Relaxed structures from a DFT study of C2H4 adsorbed on amorphous SiO2 with 4.1 Si-CH3 per nm²

They can include metastable forms and reference structures, such as a clean host or a free molecule. Learned potentials proposed many of the starting structures, and made any amorphous part.

A slab (C8H28O54Si29), relaxed in r2SCAN+rVV10 with the first 34 atoms held:
119
Lattice="12.0481 0 0 -0.1842 12.0409 0 0 0 32" pbc="T T F"
H 6.495 8.504 5
H 1.397 2.37 5.221
H 5.891 4.253 5.189
H 11.44 11.547 5.236
O 0.269 11.591 5.618
O 0.771 2.226 5.933
O 8.161 3.645 6.092
H 10.633 4.226 6.212
Si 6.606 3.958 6.436
Si 6.571 8.685 6.449
Si 0.771 0.764 6.654
O 7.192 10.182 6.744
H 2.94 4.14 6.884
Si 9.444 3.98 7.027
O 5.941 2.668 7.147
O 7.549 7.546 7.092
O 5.076 8.57 7.086
O 2.237 0.405 7.21
O 6.488 5.182 7.481
O 9.145 0.083 7.704
O 11.695 0.874 7.784
O 9.067 5.368 7.81
O 3.884 10.753 7.875
O 9.703 2.679 7.951
Si 7.654 6.183 7.968
Si 7.948 10.878 8
Si 3.326 0.06 8.346
Si 10.2 1.178 8.301
Si 4.285 9.267 8.312
O 8.806 9.659 8.647
O 2.967 8.441 8.835
O 6.863 11.426 9.101
O 5.329 9.28 9.562
O 2.308 11.819 9.685
Si 2.996 4.307 8.334
O 2.993 5.901 8.478
O 4.47 1.164 8.658
Si 5.355 2.518 8.666
O 4.363 3.743 8.986
O 1.774 3.637 9.168
O 7.332 6.454 9.527
Si 2.851 7.031 9.594
O 6.509 2.622 9.817
O 10.333 1.087 9.901
Si 9.224 9.486 10.204
O 1.422 6.817 10.335
O 10.702 10.051 10.44
O 11.706 3.274 10.581
O 4.148 7.03 10.583
Si 1.277 3.342 10.684
O 9.046 7.974 10.714
Si 7.104 11.454 10.711
O 9.013 3.142 10.821
Si 10.437 2.335 10.932
Si 4.984 8.398 10.917
Si 7.569 2.406 11.028
Si 7.708 7.087 10.963
Si 2.027 0.321 11.131
O 7.924 0.839 11.063
O 8.202 10.354 11.093
O 1.975 1.956 11.203
O 0.341 11.858 11.36
O 6.427 7.958 11.512
O 1.653 4.597 11.681
O 5.884 11.221 11.745
Si 1.168 6.16 11.803
Si 11.458 10.612 11.751
O 3.976 9.247 11.854
O 8.068 5.991 12.071
O 0.333 9.361 12.194
O 2.801 11.663 12.24
O 10.732 1.774 12.405
O 11.717 6.209 12.435
O 7.047 2.718 12.539
O 1.952 7.203 12.797
Si 3.384 10.309 12.931
O 10.415 11.197 12.866
H 10.398 4.314 13.165
H 4.008 2.302 13.311
H 8.926 3.438 13.291
Si 1.163 8.552 13.325
Si 5.998 11.186 13.406
Si 10.321 0.657 13.505
Si 8.569 5.837 13.625
C 9.48 4.237 13.749
H 7.105 9.068 13.692
H 8.316 10.339 13.719
O 8.758 0.966 13.846
O 6.213 0.666 13.933
Si 7.349 1.807 13.899
O 2.268 9.585 13.863
O 4.565 10.664 13.948
H 2.848 3.566 13.988
Si 11.326 6.647 13.998
O 9.733 6.949 14.006
C 7.313 10.079 14.044
C 3.372 2.627 14.127
O 0.061 8.04 14.387
H 6.301 5.415 14.463
H 6.731 7.118 14.599
C 7.109 6.101 14.723
H 0.365 0.755 14.761
H 9.745 3.962 14.767
H -0.048 4.385 14.826
C 11.352 0.834 15.014
H 7.278 10.076 15.136
C 3.24 1.897 15.227
C -0.076 5.402 15.212
H 3.767 0.957 15.346
H 11.19 1.801 15.494
C 7.132 2.747 15.462
H 6.11 3.131 15.499
H 0.942 5.694 15.476
H 7.82 3.567 15.634
H 11.122 0.051 15.738
H 7.352 5.963 15.778
H 2.601 2.212 16.044
H 11.387 5.402 16.135
H 7.238 2.03 16.279

A slab (C8H28O54Si29), relaxed in r2SCAN+rVV10 with the first 34 atoms held:
119
Lattice="12.0481 0 0 -0.1842 12.0409 0 0 0 32" pbc="T T F"
H 6.495 8.504 5
H 1.397 2.37 5.221
H 5.891 4.253 5.189
H 11.44 11.547 5.236
O 0.269 11.591 5.618
O 0.771 2.226 5.933
O 8.161 3.645 6.092
H 10.633 4.226 6.212
Si 6.606 3.958 6.436
Si 6.571 8.685 6.449
Si 0.771 0.764 6.654
O 7.192 10.182 6.744
H 2.94 4.14 6.884
Si 9.444 3.98 7.027
O 5.941 2.668 7.147
O 7.549 7.546 7.092
O 5.076 8.57 7.086
O 2.237 0.405 7.21
O 6.488 5.182 7.481
O 9.145 0.083 7.704
O 11.695 0.874 7.784
O 9.067 5.368 7.81
O 3.884 10.753 7.875
O 9.703 2.679 7.951
Si 7.654 6.183 7.968
Si 7.948 10.878 8
Si 3.326 0.06 8.346
Si 10.2 1.178 8.301
Si 4.285 9.267 8.312
O 8.806 9.659 8.647
O 2.967 8.441 8.835
O 6.863 11.426 9.101
O 5.329 9.28 9.562
O 2.308 11.819 9.685
Si 2.996 4.306 8.334
O 2.993 5.901 8.477
O 4.469 1.164 8.658
Si 5.355 2.518 8.666
O 4.363 3.743 8.986
O 1.774 3.637 9.168
O 7.332 6.454 9.528
Si 2.851 7.03 9.592
O 6.509 2.621 9.817
O 10.332 1.086 9.901
Si 9.225 9.485 10.204
O 1.421 6.817 10.333
O 10.703 10.05 10.44
O 11.705 3.273 10.58
O 4.148 7.028 10.582
Si 1.276 3.341 10.683
O 9.046 7.974 10.715
Si 7.104 11.453 10.711
O 9.013 3.141 10.822
Si 10.437 2.334 10.932
Si 4.984 8.396 10.916
Si 7.568 2.405 11.028
Si 7.708 7.086 10.963
Si 2.027 0.321 11.131
O 7.922 0.838 11.066
O 8.203 10.354 11.093
O 1.975 1.956 11.203
O 0.34 11.86 11.359
O 6.426 7.957 11.512
O 1.651 4.598 11.679
O 5.884 11.217 11.744
Si 1.165 6.16 11.8
Si 11.458 10.613 11.751
O 3.975 9.245 11.853
O 8.069 5.99 12.072
O 0.335 9.363 12.194
O 2.8 11.661 12.241
O 10.734 1.773 12.405
O 11.714 6.211 12.43
O 7.047 2.717 12.54
O 1.95 7.201 12.795
Si 3.384 10.307 12.931
O 10.415 11.196 12.865
H 10.396 4.311 13.169
H 4.064 2.456 13.316
H 8.92 3.44 13.294
Si 1.163 8.551 13.324
Si 5.999 11.182 13.404
Si 10.324 0.656 13.505
Si 8.569 5.836 13.626
H 7.111 9.063 13.699
H 8.317 10.339 13.71
C 9.477 4.236 13.753
O 6.215 0.663 13.931
O 8.762 0.968 13.85
Si 7.35 1.805 13.899
O 2.269 9.582 13.864
O 4.565 10.661 13.947
H 2.817 3.626 14.009
Si 11.326 6.646 13.996
O 9.732 6.948 14.008
C 7.316 10.078 14.042
C 3.37 2.699 14.114
O 0.06 8.039 14.386
H 6.302 5.406 14.461
H 6.72 7.112 14.587
C 7.105 6.099 14.72
H 0.371 0.74 14.756
H 9.74 3.959 14.771
H -0.034 4.383 14.804
C 11.36 0.83 15.011
H 7.289 10.083 15.135
H 3.763 0.967 15.242
C 3.205 1.893 15.154
C -0.071 5.396 15.201
H 11.209 1.801 15.487
C 7.123 2.739 15.464
H 6.099 3.118 15.499
H 0.945 5.692 15.471
H 7.806 3.561 15.644
H 11.124 0.053 15.74
H 7.346 5.971 15.777
H 2.51 2.132 15.951
H 11.389 5.381 16.122
H 7.227 2.018 16.279

A slab (C8H28O54Si29), relaxed in r2SCAN+rVV10 with the first 34 atoms held:
119
Lattice="12.0481 0 0 -0.1842 12.0409 0 0 0 32" pbc="T T F"
H 6.495 8.504 5
H 1.397 2.37 5.221
H 5.891 4.253 5.189
H 11.44 11.547 5.236
O 0.269 11.591 5.618
O 0.771 2.226 5.933
O 8.161 3.645 6.092
H 10.633 4.226 6.212
Si 6.606 3.958 6.436
Si 6.571 8.685 6.449
Si 0.771 0.764 6.654
O 7.192 10.182 6.744
H 2.94 4.14 6.884
Si 9.444 3.98 7.027
O 5.941 2.668 7.147
O 7.549 7.546 7.092
O 5.076 8.57 7.086
O 2.237 0.405 7.21
O 6.488 5.182 7.481
O 9.145 0.083 7.704
O 11.695 0.874 7.784
O 9.067 5.368 7.81
O 3.884 10.753 7.875
O 9.703 2.679 7.951
Si 7.654 6.183 7.968
Si 7.948 10.878 8
Si 3.326 0.06 8.346
Si 10.2 1.178 8.301
Si 4.285 9.267 8.312
O 8.806 9.659 8.647
O 2.967 8.441 8.835
O 6.863 11.426 9.101
O 5.329 9.28 9.562
O 2.308 11.819 9.685
Si 2.993 4.303 8.335
O 2.981 5.897 8.488
O 4.469 1.165 8.659
Si 5.356 2.519 8.667
O 4.363 3.744 8.987
O 1.774 3.62 9.161
O 7.329 6.455 9.527
Si 2.845 7.033 9.597
O 6.507 2.624 9.822
O 10.331 1.083 9.9
Si 9.222 9.483 10.204
O 1.415 6.835 10.34
O 10.703 10.043 10.438
O 11.703 3.27 10.576
O 4.143 7.03 10.585
Si 1.272 3.34 10.679
O 9.042 7.972 10.716
Si 7.104 11.454 10.711
O 9.014 3.14 10.819
Si 10.437 2.33 10.931
Si 4.981 8.398 10.916
Si 7.57 2.405 11.03
Si 7.704 7.085 10.964
Si 2.024 0.322 11.129
O 7.923 0.838 11.063
O 8.203 10.354 11.093
O 1.971 1.957 11.208
O 0.337 11.859 11.35
O 6.422 7.957 11.513
O 1.646 4.605 11.66
Si 11.462 10.608 11.745
O 5.885 11.221 11.746
Si 1.161 6.163 11.801
O 3.971 9.252 11.849
O 8.062 5.985 12.069
O 0.348 9.363 12.182
O 2.791 11.668 12.249
O 10.737 1.767 12.402
O 11.712 6.214 12.435
O 7.059 2.717 12.545
H 4.041 3.383 12.733
O 1.95 7.197 12.803
Si 3.382 10.31 12.931
O 10.423 11.188 12.865
H 10.407 4.322 13.15
H 8.94 3.436 13.289
Si 1.164 8.552 13.322
Si 5.998 11.186 13.408
Si 10.329 0.649 13.502
Si 8.568 5.831 13.622
C 9.494 4.239 13.74
H 7.097 9.061 13.711
H 8.312 10.328 13.707
O 8.767 0.955 13.845
C 3.824 3.179 13.775
O 6.22 0.666 13.938
Si 7.362 1.802 13.902
O 2.27 9.581 13.865
O 4.563 10.667 13.946
Si 11.316 6.656 13.997
O 9.722 6.954 13.999
C 7.311 10.076 14.046
H 3.933 2.15 14.099
H 3.351 5.172 14.272
O 0.051 8.051 14.378
H 6.309 5.372 14.462
C 3.454 4.145 14.605
H 6.708 7.083 14.589
C 7.104 6.074 14.72
H 0.373 0.726 14.763
H 9.769 3.966 14.757
H 0.011 4.414 14.81
C 11.362 0.83 15.01
H 7.289 10.089 15.138
C 11.954 5.417 15.221
H 11.216 1.807 15.474
C 7.165 2.731 15.475
H 6.167 3.172 15.505
H 3.238 3.945 15.65
H 0.892 5.749 15.55
H 11.115 0.062 15.746
H 7.894 3.511 15.668
H 7.35 5.947 15.775
H 11.317 5.361 16.107
H 7.226 1.996 16.281

A slab (C8H28O54Si29), relaxed in r2SCAN+rVV10 with the first 34 atoms held:
119
Lattice="12.0481 0 0 -0.1842 12.0409 0 0 0 32" pbc="T T F"
H 6.495 8.504 5
H 1.397 2.37 5.221
H 5.891 4.253 5.189
H 11.44 11.547 5.236
O 0.269 11.591 5.618
O 0.771 2.226 5.933
O 8.161 3.645 6.092
H 10.633 4.226 6.212
Si 6.606 3.958 6.436
Si 6.571 8.685 6.449
Si 0.771 0.764 6.654
O 7.192 10.182 6.744
H 2.94 4.14 6.884
Si 9.444 3.98 7.027
O 5.941 2.668 7.147
O 7.549 7.546 7.092
O 5.076 8.57 7.086
O 2.237 0.405 7.21
O 6.488 5.182 7.481
O 9.145 0.083 7.704
O 11.695 0.874 7.784
O 9.067 5.368 7.81
O 3.884 10.753 7.875
O 9.703 2.679 7.951
Si 7.654 6.183 7.968
Si 7.948 10.878 8
Si 3.326 0.06 8.346
Si 10.2 1.178 8.301
Si 4.285 9.267 8.312
O 8.806 9.659 8.647
O 2.967 8.441 8.835
O 6.863 11.426 9.101
O 5.329 9.28 9.562
O 2.308 11.819 9.685
Si 2.993 4.303 8.335
O 2.978 5.896 8.489
O 4.469 1.165 8.659
Si 5.355 2.519 8.667
O 4.363 3.744 8.987
O 1.773 3.618 9.159
O 7.328 6.454 9.527
Si 2.844 7.034 9.597
O 6.506 2.624 9.822
O 10.33 1.082 9.9
Si 9.222 9.483 10.204
O 1.413 6.838 10.339
O 10.703 10.043 10.438
O 11.702 3.269 10.574
O 4.142 7.03 10.585
Si 1.272 3.34 10.677
O 9.041 7.972 10.716
Si 7.104 11.454 10.711
O 9.014 3.14 10.818
Si 10.436 2.33 10.93
Si 4.98 8.398 10.916
Si 7.57 2.405 11.03
Si 7.703 7.085 10.964
Si 2.024 0.323 11.129
O 7.923 0.838 11.063
O 8.203 10.354 11.093
O 1.971 1.958 11.208
O 0.337 11.859 11.35
O 6.422 7.957 11.513
O 1.643 4.607 11.655
Si 11.462 10.608 11.745
O 5.885 11.221 11.746
Si 1.159 6.164 11.8
O 3.97 9.252 11.848
O 8.061 5.985 12.069
O 0.348 9.363 12.182
O 2.792 11.669 12.249
O 10.737 1.768 12.401
O 11.71 6.216 12.435
O 7.059 2.717 12.544
H 4.102 3.525 12.655
O 1.948 7.197 12.803
Si 3.382 10.31 12.931
O 10.423 11.189 12.865
H 10.407 4.323 13.151
H 8.939 3.437 13.288
Si 1.163 8.553 13.322
Si 5.999 11.186 13.407
Si 10.329 0.649 13.501
Si 8.567 5.832 13.622
C 3.879 3.246 13.678
C 9.493 4.24 13.74
H 7.1 9.06 13.708
H 8.313 10.329 13.708
O 8.767 0.956 13.846
O 6.22 0.665 13.937
Si 7.362 1.802 13.902
H 4.014 2.201 13.936
O 2.269 9.582 13.864
O 4.564 10.666 13.945
Si 11.315 6.657 13.997
O 9.72 6.956 13.999
C 7.312 10.076 14.045
H 3.339 5.187 14.296
O 0.05 8.053 14.378
H 6.307 5.374 14.461
C 3.468 4.144 14.564
H 6.709 7.085 14.592
C 7.103 6.075 14.72
H 0.374 0.73 14.762
H 9.767 3.965 14.756
H 0.009 4.416 14.81
C 11.362 0.829 15.01
H 7.289 10.086 15.137
C 11.951 5.418 15.221
H 11.213 1.804 15.477
C 7.163 2.732 15.474
H 6.166 3.176 15.501
H 3.246 3.87 15.59
H 0.888 5.751 15.553
H 11.118 0.058 15.743
H 7.893 3.509 15.669
H 7.349 5.945 15.776
H 11.312 5.361 16.106
H 7.219 1.996 16.28
